Relaxed crystal structures

Y3Cu2Ga (P21/m), no spin, relaxed in r2SCAN:
{"group": "P2_1/m", "cell": {"a": 3.689, "b": 13.226, "c": 5.649, "beta": 104.65}, "sites": [["Y", "2e", 0.1324, 0.25, 0.3007], ["Y", "4f", 0.8755, 0.0763, 0.7261], ["Ga", "2e", 0.4384, 0.25, 0.8569], ["Cu", "4f", 0.5629, 0.0864, 0.1426]]}

MoNi5Cu2 (I4/mmm), relaxed in r2SCAN:
{"group": "I4/mmm", "cell": {"a": 3.592, "c": 13.963}, "sites": [["Mo", "2a", 0, 0, 0], ["Ni", "2b", 0, 0, 0.5], ["Ni", "8g", 0, 0.5, 0.1243], ["Cu", "4e", 0, 0, 0.2523]]}

Ca3Cu4Zn4 (Immm), relaxed in r2SCAN:
{"group": "Immm", "cell": {"a": 13.972, "b": 6.681, "c": 4.33}, "sites": [["Ca", "2d", 0.5, 0, 0.5], ["Ca", "4e", 0.1368, 0, 0], ["Cu", "8n", 0.3309, 0.1852, 0], ["Zn", "4f", 0.2166, 0.5, 0], ["Zn", "4h", 0, 0.1841, 0.5]]}

TaNbCu2Al2 (Amm2), relaxed in r2SCAN:
{"group": "Amm2", "cell": {"a": 8.035, "b": 5.048, "c": 8.544}, "sites": [["Ta", "4c", 0.3115, 0, 0], ["Nb", "4c", 0.1831, 0, 0.3268], ["Cu", "2a", 0, 0, 0.8348], ["Cu", "2b", 0.5, 0, 0.5029], ["Cu", "4d", 0, 0.2391, 0.0747], ["Al", "4c", 0.2368, 0, 0.6587], ["Al", "4e", 0.5, 0.2419, 0.2578]]}

TaNbCu2Al2 (Amm2), relaxed in r2SCAN:
{"group": "Amm2", "cell": {"a": 8.107, "b": 4.94, "c": 8.636}, "sites": [["Ta", "4c", 0.3168, 0, 0], ["Nb", "4c", 0.1837, 0, 0.3391], ["Al", "2a", 0, 0, 0.8549], ["Al", "2b", 0.5, 0, 0.4833], ["Cu", "4d", 0, 0.2455, 0.0923], ["Al", "4c", 0.2501, 0, 0.6693], ["Cu", "4e", 0.5, 0.2456, 0.2458]]}
